Relaxed point defects in Al4C2SeS (I-4)

Each is one defect in a periodic cell, named by the atoms that it adds and removes. Nearby atoms may have rearranged, and its site needn't be the most stable one. Unless it was free, the lattice is the bulk crystal's, which may come from another functional.

Mn in place of one Al atom (Al31C16MnS8Se8, atomic moments summing to 3.7 μB), loosely relaxed in r2SCAN:
64
Lattice="-10.1978 0 0 0 -10.1978 0 -5.0989 -5.0989 9.7406" pbc="T T T"
C -0.045 -10.18 0.007
Se -7.645 -2.545 0.001
Se -2.546 -2.547 0.001
Al -4.241 -8.951 1.233
Al -5.942 -6.344 1.223
Al -0.882 -6.342 1.201
Al -4.221 -3.856 1.237
Al -9.343 -3.847 1.232
Al -5.929 -1.265 1.238
Mn -9.285 -8.987 1.305
Al -0.873 -1.231 1.276
S -2.56 -10.199 2.444
C -10.267 -7.65 2.412
C -5.088 -7.646 2.428
S -7.647 -5.105 2.421
S -2.552 -5.097 2.43
C -10.195 -2.551 2.438
C -5.083 -2.568 2.435
S -7.562 -10.27 2.467
Al -8.883 -11.898 3.626
Al -3.8 -11.896 3.636
Al -11.534 -8.522 3.639
Al -6.376 -8.52 3.623
Al -8.888 -6.804 3.6
Al -3.797 -6.781 3.627
Al -11.5 -3.414 3.623
Al -6.392 -3.417 3.624
C -7.642 -7.659 4.849
Se -10.203 -5.121 4.845
Se -10.194 -10.2 4.859
Se -5.085 -10.197 4.887
C -2.562 -7.642 4.883
Se -5.098 -5.102 4.87
C -12.741 -2.553 4.87
C -7.638 -2.561 4.87
Al -11.883 -11.498 6.107
Al -6.782 -11.503 6.105
Al -8.508 -8.898 6.096
Al -3.412 -8.889 6.124
Al -11.884 -6.398 6.113
Al -6.786 -6.405 6.094
Al -8.509 -3.811 6.091
Al -3.407 -3.795 6.11
S -10.189 -12.752 7.283
S -5.094 -12.747 7.307
C -12.741 -10.195 7.302
C -7.642 -10.193 7.293
S -10.193 -7.65 7.297
S -5.1 -7.623 7.321
C -12.735 -5.088 7.306
C -7.656 -5.111 7.287
Al -11.43 -14.425 8.5
Al -6.375 -14.415 8.479
Al -14.036 -11.059 8.501
Al -8.949 -11.052 8.48
Al -11.442 -9.334 8.494
Al -6.348 -9.328 8.495
Al -8.945 -5.969 8.494
Al -14.029 -5.933 8.511
Se -12.7 -12.717 9.718
Se -7.664 -12.745 9.725
C -10.184 -10.189 9.727
C -5.097 -10.192 9.727
C -10.186 -5.105 9.735

Mn in place of one Al atom (Al31C16MnS8Se8, charge -2, atomic moments summing to 4.2 μB), loosely relaxed in r2SCAN:
64
Lattice="-10.1978 0 0 0 -10.1978 0 -5.0989 -5.0989 9.7406" pbc="T T T"
Al -4.224 -8.95 1.233
Al -5.953 -6.349 1.218
Al -0.858 -6.345 1.245
Al -9.33 -3.851 1.233
Al -4.225 -3.855 1.239
Al -0.849 -1.242 1.218
Mn -9.338 -8.969 1.283
Al -5.95 -1.255 1.252
S -2.539 -10.196 2.439
C -5.091 -7.648 2.423
S -7.636 -5.097 2.433
S -2.565 -5.084 2.438
C -5.083 -2.563 2.432
C -10.192 -2.549 2.426
S -7.559 -10.26 2.483
C -10.258 -7.563 2.501
Al -8.868 -11.895 3.607
Al -3.78 -11.893 3.614
Al -11.516 -8.468 3.636
Al -6.411 -8.512 3.602
Al -8.898 -6.792 3.621
Al -3.792 -6.79 3.618
Al -11.499 -3.4 3.618
Al -6.4 -3.405 3.617
C -12.739 -12.744 4.87
Se -10.194 -10.199 4.863
Se -5.084 -10.204 4.873
C -7.643 -7.654 4.86
C -2.57 -7.64 4.887
Se -10.202 -5.076 4.887
Se -5.097 -5.098 4.877
C -7.64 -2.558 4.869
Al -11.887 -11.502 6.116
Al -6.787 -11.512 6.109
Al -8.494 -8.895 6.103
Al -3.409 -8.893 6.119
Al -11.896 -6.399 6.111
Al -6.8 -6.416 6.107
Al -8.507 -3.788 6.11
Al -3.393 -3.784 6.119
S -10.182 -12.74 7.302
S -5.093 -12.747 7.303
C -12.74 -10.194 7.304
C -7.643 -10.203 7.299
S -10.195 -7.653 7.296
S -5.106 -7.679 7.285
C -12.739 -5.097 7.305
C -7.669 -5.112 7.284
Al -6.357 -14.466 8.473
Al -11.454 -14.426 8.509
Al -14.03 -11.068 8.502
Al -8.939 -11.064 8.492
Al -11.445 -9.333 8.497
Al -6.347 -9.335 8.493
Al -14.054 -5.963 8.479
Al -8.949 -5.97 8.492
Se -7.639 -12.752 9.73
Se -12.69 -12.714 9.711
C -10.183 -10.191 9.729
C -5.094 -10.198 9.733
Se -12.739 -7.65 9.738
Se -7.664 -7.664 9.735
C -5.142 -5.166 9.66
C -10.191 -5.104 9.739

Mn in place of one Al atom (Al31C16MnS8Se8, charge -4, atomic moments summing to 4.2 μB), loosely relaxed in r2SCAN:
64
Lattice="-10.1978 0 0 0 -10.1978 0 -5.0989 -5.0989 9.7406" pbc="T T T"
Se -2.554 -2.562 0.003
Al -4.233 -8.964 1.247
Al -5.953 -6.34 1.232
Al -9.338 -3.859 1.242
Al -4.228 -3.859 1.242
Mn -9.355 -8.997 1.29
Al -0.855 -6.331 1.256
Al -5.942 -1.24 1.265
Al -0.82 -1.206 1.253
S -2.545 -10.195 2.443
C -5.092 -7.648 2.423
S -7.636 -5.098 2.437
S -2.565 -5.084 2.441
C -10.191 -2.556 2.428
C -5.083 -2.565 2.43
S -7.553 -10.263 2.485
C -10.255 -7.561 2.494
Al -8.855 -11.896 3.588
Al -3.77 -11.898 3.596
Al -11.521 -8.466 3.616
Al -6.418 -8.511 3.591
Al -8.885 -6.798 3.604
Al -3.777 -6.796 3.6
Al -11.509 -3.395 3.603
Al -6.414 -3.394 3.602
Se -10.193 -10.195 4.871
Se -5.081 -10.206 4.881
C -7.644 -7.657 4.857
C -2.565 -7.642 4.882
Se -10.199 -5.074 4.89
Se -5.099 -5.099 4.878
C -7.64 -2.554 4.87
C -12.74 -2.546 4.866
Al -11.898 -11.515 6.127
Al -6.799 -11.522 6.125
Al -8.487 -8.878 6.123
Al -3.399 -8.879 6.13
Al -11.905 -6.411 6.122
Al -6.813 -6.428 6.118
Al -8.498 -3.774 6.122
Al -3.386 -3.77 6.131
S -5.094 -12.751 7.307
S -10.185 -12.742 7.305
C -12.742 -10.195 7.302
C -7.644 -10.202 7.302
S -10.196 -7.653 7.302
S -5.103 -7.68 7.284
C -12.741 -5.098 7.304
C -7.671 -5.111 7.283
Al -6.352 -14.471 8.458
Al -11.449 -14.43 8.497
Al -14.039 -11.062 8.489
Al -8.949 -11.06 8.482
Al -11.437 -9.338 8.481
Al -6.342 -9.336 8.481
Al -14.063 -5.97 8.459
Al -8.952 -5.969 8.484
C -5.143 -5.175 9.646
Se -7.641 -12.753 9.736
Se -12.695 -12.711 9.717
C -10.188 -10.194 9.731
C -5.096 -10.197 9.731
Se -12.739 -7.651 9.738
C -10.19 -5.104 9.734

Mn in place of one Al atom (Al31C16MnS8Se8, charge -3, atomic moments summing to 4.4 μB), loosely relaxed in r2SCAN:
64
Lattice="-10.1978 0 0 0 -10.1978 0 -5.0989 -5.0989 9.7406" pbc="T T T"
Se -7.639 -2.552 0
Al -4.222 -8.949 1.232
Al -5.958 -6.353 1.22
Al -0.855 -6.343 1.243
Al -4.223 -3.855 1.236
Al -9.326 -3.849 1.23
Al -0.849 -1.246 1.217
Mn -9.349 -8.983 1.281
Al -5.95 -1.253 1.25
S -2.538 -10.193 2.44
C -5.092 -7.651 2.422
S -7.635 -5.096 2.438
S -2.563 -5.084 2.441
C -10.191 -2.551 2.423
C -5.082 -2.562 2.427
S -7.554 -10.257 2.487
C -10.249 -7.559 2.495
Al -8.861 -11.9 3.6
Al -3.775 -11.9 3.608
Al -11.516 -8.46 3.627
Al -6.409 -8.51 3.604
Al -8.894 -6.789 3.621
Al -3.786 -6.796 3.61
Al -11.503 -3.393 3.612
Al -6.404 -3.396 3.61
C -12.739 -12.744 4.868
Se -10.195 -10.198 4.864
Se -5.08 -10.204 4.878
C -7.643 -7.654 4.858
C -2.567 -7.642 4.883
Se -10.199 -5.073 4.893
Se -5.098 -5.098 4.878
C -7.639 -2.557 4.869
Al -11.896 -11.508 6.12
Al -6.796 -11.516 6.113
Al -8.487 -8.889 6.108
Al -3.398 -8.887 6.122
Al -11.905 -6.404 6.114
Al -6.81 -6.419 6.11
Al -8.498 -3.78 6.115
Al -3.386 -3.779 6.123
S -10.184 -12.74 7.308
S -5.096 -12.748 7.306
C -12.74 -10.195 7.305
C -7.644 -10.202 7.301
S -10.196 -7.652 7.301
S -5.105 -7.68 7.285
C -12.741 -5.098 7.306
C -7.67 -5.11 7.286
Al -6.362 -14.465 8.473
Al -11.461 -14.425 8.51
Al -14.028 -11.069 8.5
Al -8.938 -11.064 8.492
Al -11.449 -9.334 8.498
Al -6.351 -9.335 8.493
Al -14.055 -5.971 8.471
Al -8.948 -5.968 8.49
Se -12.698 -12.715 9.717
Se -7.64 -12.75 9.737
C -15.291 -10.195 9.731
C -10.186 -10.195 9.731
Se -7.661 -7.661 9.736
C -5.146 -5.175 9.655
C -10.191 -5.102 9.737

Mn in place of one Al atom (Al31C16MnS8Se8, charge -1, atomic moments summing to 4.4 μB), loosely relaxed in r2SCAN:
64
Lattice="-10.1978 0 0 0 -10.1978 0 -5.0989 -5.0989 9.7406" pbc="T T T"
Al -4.228 -8.951 1.235
Al -5.95 -6.348 1.221
Al -0.852 -6.341 1.246
Al -9.334 -3.851 1.235
Al -4.228 -3.854 1.237
Al -0.846 -1.245 1.221
Mn -9.356 -8.974 1.27
Al -5.946 -1.252 1.252
S -2.54 -10.195 2.438
C -5.09 -7.648 2.428
S -7.636 -5.092 2.435
S -2.563 -5.081 2.437
C -5.083 -2.561 2.435
C -10.19 -2.55 2.432
S -7.562 -10.258 2.478
C -10.251 -7.561 2.502
Al -8.877 -11.883 3.619
Al -3.789 -11.885 3.624
Al -11.505 -8.473 3.642
Al -6.399 -8.523 3.612
Al -8.909 -6.777 3.638
Al -3.798 -6.781 3.628
Al -11.492 -3.407 3.626
Al -6.391 -3.412 3.626
C -12.74 -12.744 4.87
Se -10.197 -10.198 4.859
Se -5.085 -10.204 4.872
C -7.643 -7.655 4.857
C -2.568 -7.64 4.886
Se -10.202 -5.076 4.885
Se -5.097 -5.097 4.878
C -7.639 -2.556 4.871
Al -11.876 -11.496 6.109
Al -6.774 -11.505 6.105
Al -8.506 -8.903 6.095
Al -3.416 -8.9 6.111
Al -11.884 -6.393 6.108
Al -6.789 -6.41 6.098
Al -8.516 -3.796 6.102
Al -3.403 -3.792 6.113
S -10.184 -12.741 7.299
S -5.093 -12.749 7.304
C -12.741 -10.196 7.3
C -7.644 -10.202 7.294
S -10.196 -7.654 7.294
S -5.106 -7.679 7.279
C -12.739 -5.096 7.303
C -7.669 -5.112 7.278
Al -6.355 -14.471 8.473
Al -11.45 -14.427 8.511
Al -14.031 -11.066 8.506
Al -8.941 -11.061 8.494
Al -11.441 -9.34 8.496
Al -6.344 -9.338 8.492
Al -14.059 -5.969 8.475
Al -8.951 -5.967 8.491
Se -7.639 -12.752 9.729
Se -12.693 -12.712 9.717
C -10.184 -10.193 9.731
C -5.094 -10.195 9.732
Se -12.74 -7.652 9.733
Se -7.66 -7.661 9.733
C -5.146 -5.175 9.659
C -10.19 -5.104 9.738

Mn in place of one Al atom (Al31C16MnS8Se8, charge +1, atomic moments summing to 2.9 μB), loosely relaxed in r2SCAN:
64
Lattice="-10.1978 0 0 0 -10.1978 0 -5.0989 -5.0989 9.7406" pbc="T T T"
C -10.193 -10.142 0.036
Se -7.648 -2.551 0.004
Se -2.527 -2.525 0.006
C -5.098 -0.005 0.001
Al -4.249 -8.951 1.234
Al -0.882 -6.326 1.175
Al -4.229 -3.855 1.241
Al -9.341 -3.849 1.232
Al -5.946 -1.261 1.24
Mn -9.308 -8.956 1.258
Al -5.951 -6.337 1.251
Al -0.859 -1.245 1.31
S -2.554 -10.202 2.435
C -10.208 -7.674 2.374
C -5.096 -7.652 2.429
S -7.65 -5.103 2.426
S -2.538 -5.112 2.426
C -10.187 -2.564 2.448
C -5.093 -2.562 2.435
S -7.629 -10.24 2.452
Al -8.888 -11.905 3.64
Al -3.802 -11.901 3.637
Al -11.511 -8.57 3.636
Al -6.384 -8.517 3.629
Al -8.857 -6.785 3.614
Al -3.793 -6.789 3.62
Al -11.498 -3.423 3.627
Al -6.391 -3.414 3.636
Se -10.198 -5.13 4.847
Se -10.189 -10.207 4.871
Se -5.093 -10.199 4.876
C -7.638 -7.656 4.862
C -12.733 -7.649 4.858
Se -5.094 -5.106 4.864
C -12.741 -2.559 4.865
C -7.641 -2.56 4.879
Al -11.887 -11.508 6.106
Al -6.79 -11.493 6.105
Al -8.509 -8.891 6.106
Al -3.401 -8.898 6.102
Al -11.872 -6.408 6.107
Al -6.778 -6.398 6.101
Al -8.506 -3.81 6.103
Al -3.407 -3.804 6.098
S -10.209 -12.758 7.305
S -5.091 -12.739 7.294
C -12.74 -10.199 7.295
C -7.649 -10.191 7.299
S -10.19 -7.648 7.308
S -5.092 -7.62 7.316
C -12.74 -5.096 7.3
C -7.641 -5.104 7.304
Al -11.439 -14.446 8.499
Al -6.355 -14.372 8.462
Al -8.954 -11.054 8.483
Al -14.059 -11.036 8.478
Al -11.445 -9.334 8.49
Al -6.356 -9.32 8.492
Al -14.015 -5.97 8.491
Al -8.943 -5.959 8.503
Se -12.783 -12.731 9.739
Se -7.66 -12.746 9.731
C -10.197 -10.197 9.732
C -5.098 -10.178 9.719

Mn in place of one Al atom (Al31C16MnS8Se8, charge +3, atomic moments summing to 1.4 μB), relaxed in r2SCAN:
64
Lattice="-10.1978 0 0 0 -10.1978 0 -5.0989 -5.0989 9.7406" pbc="T T T"
Se -7.704 -7.68 0.034
Se -7.657 -2.54 0.006
Se -2.519 -2.523 0.006
C -10.151 -10.088 0.08
Al -4.256 -8.948 1.239
Al -0.893 -6.349 1.175
Al -9.343 -3.85 1.245
Al -4.23 -3.852 1.237
Al -5.934 -1.271 1.222
Mn -9.234 -8.983 1.27
Al -5.948 -6.328 1.264
Al -0.891 -1.229 1.332
C -10.155 -7.738 2.342
S -7.674 -10.176 2.411
S -2.574 -10.198 2.427
C -5.098 -7.649 2.429
S -7.658 -5.104 2.412
S -2.522 -5.124 2.416
C -10.2 -2.558 2.44
C -5.099 -2.56 2.433
Al -3.807 -11.899 3.636
Al -11.518 -8.6 3.624
Al -8.832 -6.782 3.616
Al -3.788 -6.78 3.615
Al -11.51 -3.426 3.629
Al -6.398 -3.418 3.625
Al -8.922 -11.907 3.653
Al -6.372 -8.488 3.654
C -12.727 -7.656 4.845
Se -10.196 -5.138 4.83
Se -5.091 -5.104 4.85
Se -10.186 -10.201 4.872
Se -5.105 -10.2 4.867
C -7.635 -7.65 4.874
C -7.644 -2.553 4.867
C -2.547 -2.558 4.86
Al -11.889 -11.508 6.099
Al -6.794 -11.491 6.117
Al -8.51 -8.886 6.116
Al -3.409 -8.901 6.122
Al -11.862 -6.416 6.119
Al -6.77 -6.391 6.106
Al -8.509 -3.804 6.112
Al -3.41 -3.806 6.087
S -10.216 -12.758 7.299
S -5.089 -12.742 7.288
C -12.739 -10.207 7.303
C -7.654 -10.192 7.304
S -10.191 -7.644 7.306
S -5.084 -7.612 7.322
C -12.74 -5.097 7.29
C -7.63 -5.098 7.31
Al -11.426 -14.448 8.48
Al -6.356 -14.349 8.465
Al -8.961 -11.053 8.486
Al -14.074 -11.05 8.475
Al -11.449 -9.329 8.498
Al -6.362 -9.32 8.496
Al -14.002 -5.966 8.486
Al -8.934 -5.966 8.5
Se -7.668 -12.753 9.73
C -10.204 -10.199 9.733
C -5.098 -10.187 9.723
C -10.194 -5.105 9.73
